Relaxed structures from a DFT study of an adlayer of (CH3)3CN on N-terminated ε-TaN(10-11)

They can include metastable forms and reference structures, such as a clean host or a free molecule. Learned potentials proposed many of the starting structures, and made any amorphous part.

A slab (C16H36N52Ta48), relaxed in rev-vdW-DF2 with the first 56 atoms held:
152
Lattice="10.7408 0 0 0 10.4199 0 0 0 27.5" pbc="T T F"
N 3.712 1.023 6
N 9.083 3.628 6
N 3.712 6.233 6
N 9.083 8.838 6
Ta 5.541 0 6.553
Ta 0.17 2.605 6.553
Ta 5.541 5.21 6.553
Ta 0.17 7.815 6.553
Ta 2.224 0 6.961
N 7.594 0.559 6.961
Ta 7.594 2.605 6.961
N 2.224 3.164 6.961
Ta 2.224 5.21 6.961
N 7.594 5.769 6.961
Ta 7.594 7.815 6.961
N 2.224 8.374 6.961
Ta 9.648 0 7.369
Ta 4.277 2.605 7.369
Ta 9.648 5.21 7.369
Ta 4.277 7.815 7.369
N 0.735 1.023 7.922
N 6.106 3.628 7.922
N 0.735 6.233 7.922
N 6.106 8.838 7.922
N 5.292 1.023 8.447
N 10.662 3.628 8.447
N 5.292 6.233 8.447
N 10.662 8.838 8.447
Ta 7.12 0 9
Ta 1.75 2.605 9
Ta 7.12 5.21 9
Ta 1.75 7.815 9
Ta 3.803 0 9.408
N 9.174 0.559 9.408
Ta 9.174 2.605 9.408
N 3.803 3.164 9.408
Ta 3.803 5.21 9.408
N 9.174 5.769 9.408
Ta 9.174 7.815 9.408
N 3.803 8.374 9.408
Ta 0.486 0 9.816
Ta 5.857 2.605 9.816
Ta 0.486 5.21 9.816
Ta 5.857 7.815 9.816
N 2.315 1.023 10.369
N 7.685 3.628 10.369
N 2.315 6.233 10.369
N 7.685 8.838 10.369
N 6.872 1.023 10.894
N 1.501 3.628 10.894
N 6.872 6.233 10.894
N 1.501 8.838 10.894
Ta 8.7 0 11.447
Ta 3.33 2.605 11.447
Ta 8.7 5.21 11.447
Ta 3.33 7.815 11.447
N 0.016 0.559 11.864
Ta 0.01 2.603 11.854
N 5.386 3.164 11.864
Ta 5.381 5.207 11.854
N 0.016 5.769 11.864
Ta 0.011 7.812 11.854
N 5.386 8.374 11.864
Ta 5.381 10.417 11.855
Ta 2.065 0.011 12.276
Ta 7.435 2.615 12.277
Ta 2.064 5.221 12.277
Ta 7.435 7.826 12.277
N 3.9 1.031 12.792
N 9.27 3.636 12.792
N 3.9 6.24 12.792
N 9.27 8.845 12.792
N 8.436 0.992 13.295
N 3.065 3.598 13.295
N 8.436 6.203 13.295
N 3.066 8.807 13.295
Ta 4.954 2.53 13.927
Ta 10.324 5.135 13.927
Ta 4.954 7.74 13.926
Ta 10.325 10.345 13.926
N 1.619 0.615 14.31
N 6.989 3.22 14.311
N 1.618 5.824 14.311
N 6.989 8.43 14.311
Ta 6.943 0.02 14.364
Ta 1.573 2.625 14.363
Ta 6.944 5.229 14.363
Ta 1.573 7.834 14.363
Ta 9.028 2.498 14.673
Ta 3.658 5.104 14.673
Ta 9.028 7.709 14.673
Ta 3.658 10.314 14.673
N 5.344 0.914 15.185
N 10.715 3.518 15.185
N 5.345 6.124 15.184
N 10.716 8.729 15.184
N 8.448 0.918 15.81
N 3.079 3.521 15.809
N 8.45 6.125 15.808
N 3.081 8.731 15.809
H 3.817 1.119 16.892
H 2.017 1.285 16.937
H 9.194 3.727 16.896
H 7.393 3.886 16.937
H 3.832 6.335 16.892
H 2.031 6.49 16.935
H 9.192 8.938 16.89
H 7.392 9.098 16.936
C 8.479 0.533 17.239
C 3.108 3.137 17.238
C 8.478 5.742 17.238
C 3.112 8.348 17.238
H 10.639 0.492 17.312
H 5.269 3.089 17.31
H 10.639 5.704 17.313
H 5.273 8.316 17.311
C 2.967 1.626 17.378
C 8.341 4.231 17.38
C 2.979 6.836 17.378
C 8.341 9.441 17.378
H 6.344 0.859 17.495
H 0.975 3.47 17.493
H 6.343 6.066 17.491
H 0.976 8.665 17.494
H 4.579 4.643 17.848
C 9.811 0.954 17.871
H 9.944 2.043 17.854
C 4.443 3.555 17.868
C 9.81 6.165 17.87
H 9.941 7.255 17.852
C 4.443 8.773 17.87
H 4.571 9.862 17.855
C 7.281 1.133 17.998
C 1.913 3.74 17.997
C 7.279 6.343 17.994
H 7.325 7.431 18.05
C 1.913 8.945 17.996
H 7.329 2.22 18.057
H 1.964 4.827 18.057
H 1.956 10.033 18.051
H 2.973 1.334 18.44
H 8.346 3.941 18.442
H 2.986 6.544 18.44
H 8.349 9.148 18.439
H 9.873 0.616 18.918
H 4.503 3.22 18.917
H 9.87 5.829 18.919
H 4.506 8.434 18.918
H 7.262 0.736 19.026
H 1.892 3.342 19.024
H 7.259 5.949 19.023
H 1.895 8.55 19.025

A slab (C16H36N52Ta48), relaxed in rev-vdW-DF2 with the first 56 atoms held:
152
Lattice="10.7408 0 0 0 10.4199 0 0 0 27.5" pbc="T T F"
N 3.712 1.023 6
N 9.083 3.628 6
N 3.712 6.233 6
N 9.083 8.838 6
Ta 5.541 0 6.553
Ta 0.17 2.605 6.553
Ta 5.541 5.21 6.553
Ta 0.17 7.815 6.553
Ta 2.224 0 6.961
N 7.594 0.559 6.961
Ta 7.594 2.605 6.961
N 2.224 3.164 6.961
Ta 2.224 5.21 6.961
N 7.594 5.769 6.961
Ta 7.594 7.815 6.961
N 2.224 8.374 6.961
Ta 9.648 0 7.369
Ta 4.277 2.605 7.369
Ta 9.648 5.21 7.369
Ta 4.277 7.815 7.369
N 0.735 1.023 7.922
N 6.106 3.628 7.922
N 0.735 6.233 7.922
N 6.106 8.838 7.922
N 5.292 1.023 8.447
N 10.662 3.628 8.447
N 5.292 6.233 8.447
N 10.662 8.838 8.447
Ta 7.12 0 9
Ta 1.75 2.605 9
Ta 7.12 5.21 9
Ta 1.75 7.815 9
Ta 3.803 0 9.408
N 9.174 0.559 9.408
Ta 9.174 2.605 9.408
N 3.803 3.164 9.408
Ta 3.803 5.21 9.408
N 9.174 5.769 9.408
Ta 9.174 7.815 9.408
N 3.803 8.374 9.408
Ta 0.486 0 9.816
Ta 5.857 2.605 9.816
Ta 0.486 5.21 9.816
Ta 5.857 7.815 9.816
N 2.315 1.023 10.369
N 7.685 3.628 10.369
N 2.315 6.233 10.369
N 7.685 8.838 10.369
N 6.872 1.023 10.894
N 1.501 3.628 10.894
N 6.872 6.233 10.894
N 1.501 8.838 10.894
Ta 8.7 0 11.447
Ta 3.33 2.605 11.447
Ta 8.7 5.21 11.447
Ta 3.33 7.815 11.447
N 0.016 0.559 11.865
Ta 0.01 2.602 11.854
N 5.386 3.164 11.865
Ta 5.381 5.207 11.855
N 0.015 5.769 11.864
Ta 0.01 7.813 11.855
N 5.386 8.374 11.864
Ta 5.38 10.418 11.854
Ta 2.065 0.01 12.277
Ta 7.434 2.615 12.276
Ta 2.064 5.221 12.276
Ta 7.435 7.826 12.277
N 3.899 1.031 12.793
N 9.27 3.635 12.791
N 3.9 6.24 12.791
N 9.27 8.846 12.792
N 8.436 0.992 13.295
N 3.065 3.598 13.294
N 8.436 6.202 13.296
N 3.066 8.806 13.297
Ta 4.951 2.53 13.928
Ta 10.324 5.134 13.925
Ta 4.957 7.739 13.925
Ta 10.324 10.345 13.927
N 1.617 0.615 14.31
N 6.987 3.219 14.31
N 1.619 5.824 14.31
N 6.99 8.43 14.311
Ta 6.942 0.02 14.363
Ta 1.573 2.625 14.363
Ta 6.944 5.229 14.364
Ta 1.571 7.834 14.364
Ta 9.027 2.5 14.672
Ta 3.659 5.107 14.671
Ta 9.027 7.707 14.675
Ta 3.655 10.31 14.677
N 5.343 0.912 15.183
N 10.715 3.519 15.184
N 5.344 6.125 15.187
N 10.713 8.729 15.185
N 8.448 0.916 15.808
N 3.087 3.513 15.803
N 8.441 6.135 15.816
N 3.06 8.748 15.821
H 3.875 1.136 16.917
H 2.072 1.263 16.933
H 9.17 3.73 16.887
H 7.37 3.898 16.929
H 3.761 6.332 16.879
H 1.963 6.518 16.933
H 9.21 8.947 16.906
H 7.409 9.091 16.94
C 8.476 0.537 17.239
C 3.118 3.14 17.236
C 8.465 5.746 17.243
C 3.079 8.354 17.247
H 10.638 0.53 17.314
H 5.278 3.143 17.315
H 10.624 5.687 17.322
H 5.24 8.285 17.325
C 3.008 1.628 17.387
C 8.319 4.234 17.375
C 2.918 6.844 17.374
C 8.352 9.445 17.386
H 6.336 0.833 17.495
H 0.975 3.415 17.49
H 6.332 6.088 17.492
H 0.95 8.718 17.495
C 9.802 0.975 17.875
H 9.918 2.066 17.864
C 4.439 3.59 17.87
H 4.551 4.681 17.851
C 9.799 6.155 17.879
H 9.94 7.244 17.862
C 4.416 8.752 17.885
H 4.562 9.839 17.877
C 7.27 1.131 17.991
H 7.3 2.219 18.031
C 1.907 3.727 17.982
H 1.925 4.816 18.01
C 7.27 6.35 18.002
C 1.889 8.965 18.009
H 7.327 7.436 18.07
H 1.958 10.05 18.089
H 8.323 3.936 18.435
H 2.926 6.541 18.432
H 8.355 9.158 18.449
H 3.003 1.345 18.451
H 9.867 0.633 18.921
H 4.504 3.256 18.919
H 9.854 5.818 18.927
H 4.47 8.406 18.93
H 7.26 0.75 19.025
H 1.901 3.358 19.021
H 7.244 5.945 19.026
H 1.855 8.55 19.029

A slab (C16H36N52Ta48), relaxed in rev-vdW-DF2 with the first 56 atoms held:
152
Lattice="10.7408 0 0 0 10.4199 0 0 0 27.5" pbc="T T F"
N 3.712 1.023 6
N 9.083 3.628 6
N 3.712 6.233 6
N 9.083 8.838 6
Ta 5.541 0 6.553
Ta 0.17 2.605 6.553
Ta 5.541 5.21 6.553
Ta 0.17 7.815 6.553
Ta 2.224 0 6.961
N 7.594 0.559 6.961
Ta 7.594 2.605 6.961
N 2.224 3.164 6.961
Ta 2.224 5.21 6.961
N 7.594 5.769 6.961
Ta 7.594 7.815 6.961
N 2.224 8.374 6.961
Ta 9.648 0 7.369
Ta 4.277 2.605 7.369
Ta 9.648 5.21 7.369
Ta 4.277 7.815 7.369
N 0.735 1.023 7.922
N 6.106 3.628 7.922
N 0.735 6.233 7.922
N 6.106 8.838 7.922
N 5.292 1.023 8.447
N 10.662 3.628 8.447
N 5.292 6.233 8.447
N 10.662 8.838 8.447
Ta 7.12 0 9
Ta 1.75 2.605 9
Ta 7.12 5.21 9
Ta 1.75 7.815 9
Ta 3.803 0 9.408
N 9.174 0.559 9.408
Ta 9.174 2.605 9.408
N 3.803 3.164 9.408
Ta 3.803 5.21 9.408
N 9.174 5.769 9.408
Ta 9.174 7.815 9.408
N 3.803 8.374 9.408
Ta 0.486 0 9.816
Ta 5.857 2.605 9.816
Ta 0.486 5.21 9.816
Ta 5.857 7.815 9.816
N 2.315 1.023 10.369
N 7.685 3.628 10.369
N 2.315 6.233 10.369
N 7.685 8.838 10.369
N 6.872 1.023 10.894
N 1.501 3.628 10.894
N 6.872 6.233 10.894
N 1.501 8.838 10.894
Ta 8.7 0 11.447
Ta 3.33 2.605 11.447
Ta 8.7 5.21 11.447
Ta 3.33 7.815 11.447
N 0.005 0.546 11.86
Ta 0.019 2.597 11.859
N 5.384 3.177 11.858
Ta 5.373 5.22 11.859
N 0.021 5.76 11.876
Ta 0.01 7.807 11.852
N 5.389 8.368 11.874
Ta 5.387 10.411 11.852
Ta 2.048 0.006 12.257
Ta 7.438 2.623 12.271
Ta 2.078 5.216 12.294
Ta 7.434 7.817 12.27
N 3.901 1.021 12.79
N 9.271 3.635 12.802
N 3.894 6.255 12.811
N 9.264 8.835 12.794
N 3.05 8.836 13.249
N 8.433 1.001 13.288
N 8.429 6.204 13.287
N 3.062 3.572 13.383
Ta 4.994 2.524 13.923
Ta 10.318 5.147 13.93
Ta 10.297 10.334 13.919
Ta 4.929 7.756 13.956
N 1.589 0.565 14.307
Ta 1.495 2.571 14.266
N 7.005 3.215 14.315
N 1.61 5.825 14.322
Ta 1.583 7.834 14.335
N 6.975 8.409 14.309
Ta 6.962 0 14.355
Ta 6.922 5.238 14.357
Ta 3.65 10.386 14.625
Ta 9.024 2.485 14.676
Ta 9.027 7.698 14.665
Ta 3.653 5.082 14.801
N 5.359 0.912 15.173
N 10.72 3.494 15.157
N 5.364 6.155 15.174
N 0.001 8.704 15.156
N 3.366 8.53 15.588
N 8.516 0.829 15.777
N 8.549 6.02 15.758
N 3.328 4.2 16.39
H 9.295 3.565 16.83
H 7.484 3.752 16.842
H 7.55 8.938 16.828
H 9.36 8.83 16.882
H 2.034 1.964 17.025
C 3.333 8.545 17.078
H 2.037 10.283 17.085
H 3.801 0.266 17.165
C 8.567 0.407 17.198
H 4.764 2.146 17.156
H 0.031 5.547 17.201
C 8.601 5.59 17.178
H 2.318 6.626 17.165
H 1.236 8.049 17.243
H 10.728 0.409 17.257
C 8.434 4.076 17.296
H 4.922 7.104 17.349
H 5.47 8.791 17.305
C 8.466 9.307 17.318
C 3.012 9.982 17.499
H 6.427 0.576 17.552
H 6.479 5.79 17.581
C 2.204 7.643 17.569
H 1.112 3.332 17.676
C 3.256 3.626 17.714
C 4.673 8.122 17.665
C 9.894 0.836 17.834
H 10.008 1.926 17.849
C 2.019 2.728 17.817
C 9.949 5.976 17.796
H 10.075 7.066 17.829
H 7.312 2.056 17.933
H 7.39 7.266 17.931
C 7.364 0.968 17.973
C 4.556 2.848 17.973
H 5.396 3.557 18.027
C 7.428 6.178 17.978
H 8.422 3.77 18.353
H 8.421 9.005 18.376
H 2.959 10.094 18.595
H 3.94 5.451 18.713
H 2.198 7.577 18.669
H 1.967 2.216 18.792
C 3.139 4.704 18.809
H 2.168 5.212 18.765
H 10.03 5.592 18.827
H 4.652 8.173 18.766
H 9.967 0.469 18.87
H 4.505 2.298 18.927
H 7.428 0.661 19.03
H 7.513 5.877 19.035
H 3.229 4.224 19.796

A slab (C16H36N52Ta48), relaxed in rev-vdW-DF2 with the first 56 atoms held:
152
Lattice="10.7408 0 0 0 10.4199 0 0 0 27.5" pbc="T T F"
N 3.712 1.023 6
N 9.083 3.628 6
N 3.712 6.233 6
N 9.083 8.838 6
Ta 5.541 0 6.553
Ta 0.17 2.605 6.553
Ta 5.541 5.21 6.553
Ta 0.17 7.815 6.553
Ta 2.224 0 6.961
N 7.594 0.559 6.961
Ta 7.594 2.605 6.961
N 2.224 3.164 6.961
Ta 2.224 5.21 6.961
N 7.594 5.769 6.961
Ta 7.594 7.815 6.961
N 2.224 8.374 6.961
Ta 9.648 0 7.369
Ta 4.277 2.605 7.369
Ta 9.648 5.21 7.369
Ta 4.277 7.815 7.369
N 0.735 1.023 7.922
N 6.106 3.628 7.922
N 0.735 6.233 7.922
N 6.106 8.838 7.922
N 5.292 1.023 8.447
N 10.662 3.628 8.447
N 5.292 6.233 8.447
N 10.662 8.838 8.447
Ta 7.12 0 9
Ta 1.75 2.605 9
Ta 7.12 5.21 9
Ta 1.75 7.815 9
Ta 3.803 0 9.408
N 9.174 0.559 9.408
Ta 9.174 2.605 9.408
N 3.803 3.164 9.408
Ta 3.803 5.21 9.408
N 9.174 5.769 9.408
Ta 9.174 7.815 9.408
N 3.803 8.374 9.408
Ta 0.486 0 9.816
Ta 5.857 2.605 9.816
Ta 0.486 5.21 9.816
Ta 5.857 7.815 9.816
N 2.315 1.023 10.369
N 7.685 3.628 10.369
N 2.315 6.233 10.369
N 7.685 8.838 10.369
N 6.872 1.023 10.894
N 1.501 3.628 10.894
N 6.872 6.233 10.894
N 1.501 8.838 10.894
Ta 8.7 0 11.447
Ta 3.33 2.605 11.447
Ta 8.7 5.21 11.447
Ta 3.33 7.815 11.447
N 0.015 0.56 11.865
Ta 0.009 2.604 11.853
N 5.388 3.164 11.866
Ta 5.382 5.208 11.854
N 0.015 5.771 11.865
Ta 0.008 7.814 11.853
N 5.388 8.373 11.866
Ta 5.382 10.417 11.854
Ta 2.061 0.012 12.279
Ta 7.437 2.616 12.276
Ta 2.061 5.222 12.279
Ta 7.436 7.826 12.276
N 3.9 1.031 12.798
N 9.271 3.636 12.793
N 3.9 6.241 12.799
N 9.27 8.846 12.794
N 8.438 0.996 13.295
N 3.065 3.595 13.291
N 8.438 6.205 13.296
N 3.065 8.806 13.29
Ta 4.958 2.542 13.928
Ta 10.325 5.138 13.926
Ta 4.957 7.752 13.929
Ta 10.324 10.349 13.926
N 1.623 0.619 14.325
N 6.99 3.223 14.308
N 1.624 5.83 14.325
N 6.989 8.433 14.308
Ta 6.943 0.025 14.358
Ta 1.574 2.634 14.377
Ta 6.942 5.235 14.359
Ta 1.574 7.844 14.377
Ta 3.672 5.11 14.648
Ta 3.672 10.322 14.647
Ta 9.025 2.501 14.675
Ta 9.025 7.709 14.676
N 5.343 0.92 15.187
N 10.715 3.526 15.187
N 5.341 6.129 15.189
N 10.716 8.735 15.186
N 8.449 0.904 15.806
N 3.076 3.467 15.759
N 8.444 6.118 15.809
N 3.085 8.673 15.755
H 9.217 3.708 16.896
H 7.415 3.837 16.877
H 9.237 8.921 16.905
H 7.434 9.04 16.878
H 2.051 0.296 17.046
H 3.845 0.481 17.059
H 2.021 5.498 17.056
H 3.813 5.702 17.055
C 8.468 0.501 17.231
C 3.083 3.647 17.239
C 8.462 5.71 17.233
C 3.093 8.853 17.236
H 10.626 0.498 17.319
H 10.62 5.692 17.321
H 5.236 3.757 17.407
C 8.341 4.195 17.355
H 5.248 8.942 17.399
C 8.356 9.404 17.359
H 6.327 0.697 17.536
C 2.963 5.146 17.497
H 6.323 5.926 17.533
C 2.986 10.354 17.493
H 4.611 2.114 17.577
H 0.95 3.502 17.562
H 4.606 7.308 17.585
H 0.959 8.733 17.564
H 1.777 1.948 17.715
H 1.766 7.167 17.696
C 4.411 3.16 17.825
C 4.416 8.357 17.823
C 9.786 0.932 17.883
H 9.9 2.022 17.891
H 7.22 2.165 17.949
C 1.866 3.014 17.921
C 9.783 6.132 17.885
H 9.905 7.221 17.892
C 1.87 8.229 17.915
C 7.256 1.075 17.983
C 7.254 6.289 17.988
H 7.23 7.379 17.969
H 8.313 3.891 18.414
H 8.324 9.106 18.418
H 2.979 0.178 18.569
H 2.962 5.392 18.572
H 9.846 0.571 18.924
H 4.42 3.277 18.921
H 9.841 5.771 18.925
H 4.428 8.484 18.918
H 7.294 0.761 19.039
H 1.931 3.147 19.014
H 7.286 5.96 19.04
H 1.94 8.349 19.009

A slab (C20H45N53Ta48), relaxed in rev-vdW-DF2 with the first 56 atoms held:
166
Lattice="10.7408 0 0 0 10.4199 0 0 0 27.5" pbc="T T F"
N 3.712 1.023 6
N 9.083 3.628 6
N 3.712 6.233 6
N 9.083 8.838 6
Ta 5.541 0 6.553
Ta 0.17 2.605 6.553
Ta 5.541 5.21 6.553
Ta 0.17 7.815 6.553
Ta 2.224 0 6.961
N 7.594 0.559 6.961
Ta 7.594 2.605 6.961
N 2.224 3.164 6.961
Ta 2.224 5.21 6.961
N 7.594 5.769 6.961
Ta 7.594 7.815 6.961
N 2.224 8.374 6.961
Ta 9.648 0 7.369
Ta 4.277 2.605 7.369
Ta 9.648 5.21 7.369
Ta 4.277 7.815 7.369
N 0.735 1.023 7.922
N 6.106 3.628 7.922
N 0.735 6.233 7.922
N 6.106 8.838 7.922
N 5.292 1.023 8.447
N 10.662 3.628 8.447
N 5.292 6.233 8.447
N 10.662 8.838 8.447
Ta 7.12 0 9
Ta 1.75 2.605 9
Ta 7.12 5.21 9
Ta 1.75 7.815 9
Ta 3.803 0 9.408
N 9.174 0.559 9.408
Ta 9.174 2.605 9.408
N 3.803 3.164 9.408
Ta 3.803 5.21 9.408
N 9.174 5.769 9.408
Ta 9.174 7.815 9.408
N 3.803 8.374 9.408
Ta 0.486 0 9.816
Ta 5.857 2.605 9.816
Ta 0.486 5.21 9.816
Ta 5.857 7.815 9.816
N 2.315 1.023 10.369
N 7.685 3.628 10.369
N 2.315 6.233 10.369
N 7.685 8.838 10.369
N 6.872 1.023 10.894
N 1.501 3.628 10.894
N 6.872 6.233 10.894
N 1.501 8.838 10.894
Ta 8.7 0 11.447
Ta 3.33 2.605 11.447
Ta 8.7 5.21 11.447
Ta 3.33 7.815 11.447
Ta 5.38 10.415 11.841
N 0.008 0.552 11.859
Ta 0.022 2.597 11.856
N 5.368 3.161 11.874
Ta 5.385 5.206 11.869
N 0.015 5.77 11.871
Ta 0.006 7.815 11.86
N 5.402 8.37 11.865
Ta 2.055 0.01 12.233
Ta 7.416 2.619 12.246
Ta 2.076 5.216 12.299
Ta 7.46 7.819 12.298
N 3.905 1.028 12.795
N 9.275 3.629 12.827
N 3.891 6.254 12.803
N 9.269 8.851 12.826
N 8.415 1.036 13.217
N 3.047 8.842 13.23
N 3.04 3.565 13.42
N 8.412 6.194 13.402
Ta 10.343 5.241 13.944
Ta 4.938 7.816 13.907
Ta 10.293 10.336 13.937
Ta 4.922 2.549 14.032
Ta 6.85 5.203 14.25
Ta 6.94 0.001 14.3
N 1.575 0.543 14.259
Ta 1.468 2.55 14.339
N 6.967 3.156 14.264
Ta 1.568 7.841 14.322
N 6.958 8.431 14.302
N 1.649 5.814 14.354
Ta 8.93 2.546 14.637
Ta 3.621 10.377 14.61
Ta 3.739 5.142 14.698
Ta 9.045 7.686 14.954
N 5.361 6.235 15.109
N 0.035 8.744 15.149
N 5.38 0.846 15.156
N 10.548 3.673 15.311
N 8.79 0.597 15.479
N 3.379 8.501 15.536
N 4.436 3.701 15.875
N 0.725 2.954 16.167
H 7.164 4.043 16.256
N 8.711 7.318 16.742
H 7.465 2.258 16.757
H 3.666 0.426 16.862
H 9.189 2.819 16.91
H 2.297 4.967 16.853
H 0.6 5.453 16.947
H 6.452 5.544 16.9
H 1.949 10.245 16.948
C 8.807 0.643 16.96
H 0.187 0.892 17.027
C 3.411 8.654 17.01
C 6.541 4.467 17.056
H 6.726 0.177 17.174
H 5.58 1.66 17.158
C 8.431 2.084 17.248
H 2.986 2.596 17.159
C 5.17 3.804 17.197
H 5.19 7.457 17.208
H 1.421 7.83 17.235
H 5.485 9.192 17.157
H 7.805 9.174 17.234
H 10.384 9.625 17.17
C 2.977 10.082 17.299
C 10.174 0.234 17.475
C 1.03 3.409 17.549
C 1.382 4.876 17.455
H 9.042 5.029 17.5
H 2.759 6.696 17.547
C 4.806 8.425 17.543
C 7.688 10.219 17.538
C 2.424 7.722 17.678
H 4.395 5.751 17.798
C 5.334 2.434 17.891
C 2.206 2.536 17.922
H 1.845 1.513 18.011
H 7.108 4.319 17.98
C 4.492 4.744 18.216
C 8.692 7.059 18.183
H 8.284 2.304 18.313
H 4.429 2.122 18.416
H 1.566 5.31 18.447
C 9.168 5.623 18.411
H 3.023 10.298 18.379
H 6.558 6.584 18.482
H 10.66 7.97 18.526
H 10.232 0.302 18.57
H 9.808 3.584 18.637
H 3.521 4.403 18.563
H 4.813 8.467 18.643
H 7.673 10.293 18.638
H 6.127 2.492 18.651
C 0.056 3.161 18.73
H 10.225 5.629 18.673
H 2.354 7.924 18.76
H 2.596 2.822 18.907
C 7.333 7.229 18.895
H 6.979 8.26 18.874
H 10.707 2.096 18.953
C 9.672 7.938 18.995
H 5.147 4.82 19.1
H 9.303 8.957 19.132
H 8.628 5.15 19.247
H 0.525 3.635 19.607
H 7.469 6.95 19.952
H 9.781 7.489 19.996

A slab (C20H45N53Ta48), relaxed in rev-vdW-DF2 with the first 56 atoms held:
166
Lattice="10.7408 0 0 0 10.4199 0 0 0 27.5" pbc="T T F"
N 3.712 1.023 6
N 9.083 3.628 6
N 3.712 6.233 6
N 9.083 8.838 6
Ta 5.541 0 6.553
Ta 0.17 2.605 6.553
Ta 5.541 5.21 6.553
Ta 0.17 7.815 6.553
Ta 2.224 0 6.961
N 7.594 0.559 6.961
Ta 7.594 2.605 6.961
N 2.224 3.164 6.961
Ta 2.224 5.21 6.961
N 7.594 5.769 6.961
Ta 7.594 7.815 6.961
N 2.224 8.374 6.961
Ta 9.648 0 7.369
Ta 4.277 2.605 7.369
Ta 9.648 5.21 7.369
Ta 4.277 7.815 7.369
N 0.735 1.023 7.922
N 6.106 3.628 7.922
N 0.735 6.233 7.922
N 6.106 8.838 7.922
N 5.292 1.023 8.447
N 10.662 3.628 8.447
N 5.292 6.233 8.447
N 10.662 8.838 8.447
Ta 7.12 0 9
Ta 1.75 2.605 9
Ta 7.12 5.21 9
Ta 1.75 7.815 9
Ta 3.803 0 9.408
N 9.174 0.559 9.408
Ta 9.174 2.605 9.408
N 3.803 3.164 9.408
Ta 3.803 5.21 9.408
N 9.174 5.769 9.408
Ta 9.174 7.815 9.408
N 3.803 8.374 9.408
Ta 0.486 0 9.816
Ta 5.857 2.605 9.816
Ta 0.486 5.21 9.816
Ta 5.857 7.815 9.816
N 2.315 1.023 10.369
N 7.685 3.628 10.369
N 2.315 6.233 10.369
N 7.685 8.838 10.369
N 6.872 1.023 10.894
N 1.501 3.628 10.894
N 6.872 6.233 10.894
N 1.501 8.838 10.894
Ta 8.7 0 11.447
Ta 3.33 2.605 11.447
Ta 8.7 5.21 11.447
Ta 3.33 7.815 11.447
Ta 5.371 0.012 11.832
N 5.387 8.392 11.839
N 0.019 0.554 11.856
Ta 0.01 2.607 11.875
N 5.387 3.165 11.866
Ta 5.389 5.202 11.858
N 0.016 5.754 11.862
Ta 0.018 7.809 11.854
Ta 7.439 2.614 12.285
Ta 2.072 5.214 12.274
Ta 7.44 7.834 12.27
Ta 2.086 10.416 12.267
N 3.893 1.04 12.781
N 9.26 3.63 12.825
N 3.903 6.24 12.768
N 9.264 8.844 12.786
N 8.443 0.982 13.331
N 3.037 3.583 13.336
N 8.435 6.189 13.321
N 3.063 8.777 13.356
Ta 10.328 5.201 13.893
Ta 4.998 7.764 13.892
Ta 10.346 10.347 13.894
Ta 4.915 2.557 13.992
Ta 1.525 2.535 14.24
N 1.599 0.547 14.264
N 6.988 3.223 14.275
N 1.619 5.804 14.309
Ta 1.501 7.8 14.267
N 6.995 8.448 14.278
Ta 6.893 0.046 14.376
Ta 6.954 5.24 14.422
Ta 3.71 5.195 14.649
Ta 9.033 7.695 14.674
Ta 9.007 2.45 14.812
Ta 3.629 10.298 14.765
N 5.32 0.94 15.15
N 0.019 3.6 15.17
N 5.36 6.223 15.161
N 10.699 8.725 15.151
N 4.113 3.567 15.749
N 8.13 0.999 15.894
N 8.298 6.243 15.912
N 3.214 9.371 16.322
N 10.103 3.13 16.395
H 2.19 2.798 16.476
H 6.675 2.84 16.563
H 6.345 4.606 16.621
H 7.361 9.025 16.705
H 1.642 4.886 16.803
H 9.947 9.829 16.822
H 1.175 1.365 16.913
H 3.306 6.828 16.856
H 1.568 7.282 16.907
C 4.65 3.368 17.121
C 6.141 3.63 17.093
H 10.725 5.388 17.075
H 6.323 7.502 17.065
H 3.608 1.41 17.227
C 1.5 2.365 17.227
C 8.149 0.53 17.3
H 9.067 8.378 17.285
H 6.135 10.162 17.258
H 5.321 1.32 17.415
C 8.193 6.393 17.41
C 2.531 7.347 17.441
C 7.158 9.814 17.439
H 10.203 0.99 17.498
C 0.327 3.29 17.513
C 0.784 4.76 17.474
C 9.58 0.105 17.577
H 8.634 4.269 17.622
C 2.926 8.806 17.621
H 0.921 9.572 17.563
C 4.459 1.934 17.663
H 10.231 7.122 17.679
H 4.189 5.39 17.8
C 6.767 6.823 17.794
C 9.2 7.456 17.843
H 6.103 5.963 17.871
H 2.114 2.246 18.125
H 6.513 3.702 18.115
C 4.048 4.357 18.134
H 8.273 2.502 18.241
H 4.978 8.346 18.178
H 2.985 4.188 18.31
C 8.525 5.152 18.253
C 1.744 9.522 18.277
C 7.81 1.534 18.419
H 2.415 6.839 18.41
H 7.196 9.371 18.442
H 1.059 5.131 18.471
H 2.018 0.114 18.599
H 6.737 1.665 18.562
C 4.122 8.892 18.578
H 9.694 10.09 18.581
H 4.412 9.937 18.746
H 4.335 1.953 18.76
H 9.463 5.307 18.792
H 6.796 7.297 18.787
H 9.084 7.697 18.913
C 10.623 2.932 18.956
H 7.752 4.971 19.013
H 10.52 1.856 19.116
H 4.567 4.245 19.1
H 1.409 8.959 19.165
H 9.713 3.42 19.298
H 8.212 1.13 19.362
H 3.848 8.45 19.55
H 0.701 3.272 19.609
